Relaxed structures from a DFT study of the surface groups on Ru(0001), with a full layer of H in fcc hollows

They can include metastable forms, forms that only their symmetry keeps from distorting, and reference structures, such as a clean host or a free molecule. Many lattices were held, and may come from another functional. Learned potentials proposed many of the starting structures, and made any amorphous part.

A slab (16 H and 64 Ru atoms), relaxed in r2SCAN+rVV10 with the first 32 atoms held:
80
Lattice="10.788 0 0 -5.394 9.3427 0 0 0 17" pbc="T T F"
Ru 0 1.557 4.75
Ru 2.697 1.557 4.75
Ru 5.394 1.557 4.75
Ru 8.091 1.557 4.75
Ru -1.349 3.893 4.75
Ru 1.349 3.893 4.75
Ru 4.045 3.893 4.75
Ru 6.743 3.893 4.75
Ru -2.697 6.229 4.75
Ru 0 6.229 4.75
Ru 2.697 6.229 4.75
Ru 5.394 6.229 4.75
Ru -4.045 8.564 4.75
Ru -1.349 8.564 4.75
Ru 1.349 8.564 4.75
Ru 4.046 8.564 4.75
Ru 1.349 0.779 6.876
Ru 4.046 0.779 6.876
Ru 6.743 0.779 6.876
Ru 9.44 0.779 6.876
Ru 0 3.114 6.876
Ru 2.697 3.114 6.876
Ru 5.394 3.114 6.876
Ru 8.091 3.114 6.876
Ru -1.349 5.45 6.876
Ru 1.349 5.45 6.876
Ru 4.046 5.45 6.876
Ru 6.743 5.45 6.876
Ru -2.697 7.786 6.876
Ru 0 7.786 6.876
Ru 2.697 7.786 6.876
Ru 5.394 7.786 6.876
Ru 0.005 1.554 8.985
Ru 2.703 1.554 8.985
Ru 5.399 1.554 8.985
Ru 8.097 1.554 8.985
Ru -1.343 3.89 8.984
Ru 1.354 3.89 8.985
Ru 4.051 3.89 8.984
Ru 6.748 3.89 8.985
Ru -2.692 6.226 8.985
Ru 0.006 6.225 8.985
Ru 2.702 6.226 8.985
Ru 5.4 6.225 8.985
Ru -4.04 8.561 8.984
Ru -1.343 8.561 8.985
Ru 1.354 8.561 8.985
Ru 4.051 8.561 8.985
Ru 1.357 0.773 11.091
Ru 4.054 0.774 11.092
Ru 6.751 0.773 11.091
Ru 9.448 0.774 11.091
Ru 0.009 3.109 11.091
Ru 2.706 3.109 11.091
Ru 5.403 3.109 11.091
Ru 8.1 3.109 11.091
Ru -1.34 5.445 11.091
Ru 1.357 5.445 11.091
Ru 4.054 5.445 11.091
Ru 6.751 5.445 11.092
Ru -2.688 7.78 11.091
Ru 0.009 7.781 11.091
Ru 2.706 7.78 11.091
Ru 5.403 7.781 11.091
H -1.339 2.33 12.132
H 1.359 2.33 12.131
H 4.056 2.33 12.132
H 6.753 2.33 12.131
H -2.687 4.665 12.132
H 0.011 4.665 12.131
H 2.708 4.665 12.132
H 5.404 4.665 12.132
H -4.035 7.001 12.132
H -1.339 7.001 12.131
H 1.359 7.001 12.132
H 4.056 7.001 12.131
H -5.384 9.336 12.132
H -2.686 9.337 12.132
H 0.01 9.337 12.132
H 2.707 9.337 12.131

A slab (16 H and 64 Ru atoms), relaxed in rev-vdW-DF2 with the first 32 atoms held:
80
Lattice="10.788 0 0 -5.394 9.3427 0 0 0 17" pbc="T T F"
Ru 0 1.557 4.75
Ru 2.697 1.557 4.75
Ru 5.394 1.557 4.75
Ru 8.091 1.557 4.75
Ru -1.349 3.893 4.75
Ru 1.349 3.893 4.75
Ru 4.045 3.893 4.75
Ru 6.743 3.893 4.75
Ru -2.697 6.229 4.75
Ru 0 6.229 4.75
Ru 2.697 6.229 4.75
Ru 5.394 6.229 4.75
Ru -4.045 8.564 4.75
Ru -1.349 8.564 4.75
Ru 1.349 8.564 4.75
Ru 4.046 8.564 4.75
Ru 1.349 0.779 6.876
Ru 4.046 0.779 6.876
Ru 6.743 0.779 6.876
Ru 9.44 0.779 6.876
Ru 0 3.114 6.876
Ru 2.697 3.114 6.876
Ru 5.394 3.114 6.876
Ru 8.091 3.114 6.876
Ru -1.349 5.45 6.876
Ru 1.349 5.45 6.876
Ru 4.046 5.45 6.876
Ru 6.743 5.45 6.876
Ru -2.697 7.786 6.876
Ru 0 7.786 6.876
Ru 2.697 7.786 6.876
Ru 5.394 7.786 6.876
Ru 0.005 1.554 8.992
Ru 2.702 1.554 8.992
Ru 5.399 1.554 8.992
Ru 8.096 1.554 8.992
Ru -1.343 3.89 8.991
Ru 1.354 3.89 8.992
Ru 4.051 3.89 8.991
Ru 6.748 3.89 8.992
Ru -2.692 6.225 8.992
Ru 0.005 6.225 8.992
Ru 2.702 6.225 8.992
Ru 5.399 6.225 8.992
Ru -4.04 8.561 8.991
Ru -1.343 8.561 8.992
Ru 1.354 8.561 8.992
Ru 4.051 8.561 8.992
Ru 1.357 0.774 11.103
Ru 4.054 0.774 11.103
Ru 6.751 0.774 11.103
Ru 9.448 0.774 11.103
Ru 0.008 3.11 11.103
Ru 2.705 3.109 11.103
Ru 5.402 3.11 11.103
Ru 8.099 3.109 11.103
Ru -1.34 5.445 11.103
Ru 1.357 5.445 11.103
Ru 4.054 5.445 11.103
Ru 6.751 5.445 11.103
Ru -2.689 7.781 11.103
Ru 0.008 7.781 11.103
Ru 2.705 7.781 11.103
Ru 5.402 7.781 11.103
H -1.338 2.33 12.164
H 1.359 2.33 12.163
H 4.056 2.33 12.164
H 6.753 2.33 12.164
H -2.687 4.665 12.163
H 0.011 4.665 12.164
H 2.707 4.665 12.163
H 5.405 4.665 12.164
H -4.035 7.001 12.164
H -1.339 7.001 12.163
H 1.359 7.001 12.164
H 4.056 7.001 12.163
H -5.384 9.337 12.163
H -2.686 9.337 12.164
H 0.01 9.337 12.163
H 2.707 9.337 12.164

A slab (16 H and 64 Ru atoms), relaxed in PBEsol with the first 32 atoms held:
80
Lattice="10.788 0 0 -5.394 9.3427 0 0 0 17" pbc="T T F"
Ru 0 1.557 4.75
Ru 2.697 1.557 4.75
Ru 5.394 1.557 4.75
Ru 8.091 1.557 4.75
Ru -1.349 3.893 4.75
Ru 1.349 3.893 4.75
Ru 4.045 3.893 4.75
Ru 6.743 3.893 4.75
Ru -2.697 6.229 4.75
Ru 0 6.229 4.75
Ru 2.697 6.229 4.75
Ru 5.394 6.229 4.75
Ru -4.045 8.564 4.75
Ru -1.349 8.564 4.75
Ru 1.349 8.564 4.75
Ru 4.046 8.564 4.75
Ru 1.349 0.779 6.876
Ru 4.046 0.779 6.876
Ru 6.743 0.779 6.876
Ru 9.44 0.779 6.876
Ru 0 3.114 6.876
Ru 2.697 3.114 6.876
Ru 5.394 3.114 6.876
Ru 8.091 3.114 6.876
Ru -1.349 5.45 6.876
Ru 1.349 5.45 6.876
Ru 4.046 5.45 6.876
Ru 6.743 5.45 6.876
Ru -2.697 7.786 6.876
Ru 0 7.786 6.876
Ru 2.697 7.786 6.876
Ru 5.394 7.786 6.876
Ru 0.005 1.555 8.965
Ru 2.702 1.554 8.966
Ru 5.399 1.555 8.965
Ru 8.096 1.554 8.966
Ru -1.344 3.89 8.965
Ru 1.353 3.89 8.965
Ru 4.05 3.89 8.965
Ru 6.747 3.89 8.965
Ru -2.692 6.226 8.965
Ru 0.005 6.226 8.966
Ru 2.702 6.226 8.965
Ru 5.399 6.226 8.965
Ru -4.041 8.562 8.965
Ru -1.344 8.561 8.965
Ru 1.353 8.562 8.965
Ru 4.05 8.561 8.965
Ru 1.354 0.775 11.055
Ru 4.051 0.775 11.055
Ru 6.748 0.775 11.055
Ru 9.445 0.775 11.055
Ru 0.006 3.111 11.055
Ru 2.703 3.111 11.055
Ru 5.4 3.111 11.055
Ru 8.097 3.111 11.055
Ru -1.343 5.446 11.055
Ru 1.354 5.447 11.055
Ru 4.051 5.446 11.055
Ru 6.748 5.447 11.055
Ru -2.691 7.782 11.055
Ru 0.006 7.782 11.055
Ru 2.703 7.782 11.055
Ru 5.4 7.783 11.055
H -1.342 2.332 12.092
H 1.356 2.332 12.091
H 4.053 2.331 12.092
H 6.75 2.332 12.092
H -2.69 4.667 12.092
H 0.007 4.667 12.092
H 2.704 4.667 12.092
H 5.401 4.666 12.092
H -4.038 7.003 12.092
H -1.342 7.003 12.091
H 1.356 7.003 12.092
H 4.053 7.003 12.091
H -5.387 9.338 12.092
H -2.689 9.339 12.092
H 0.007 9.339 12.092
H 2.704 9.339 12.092
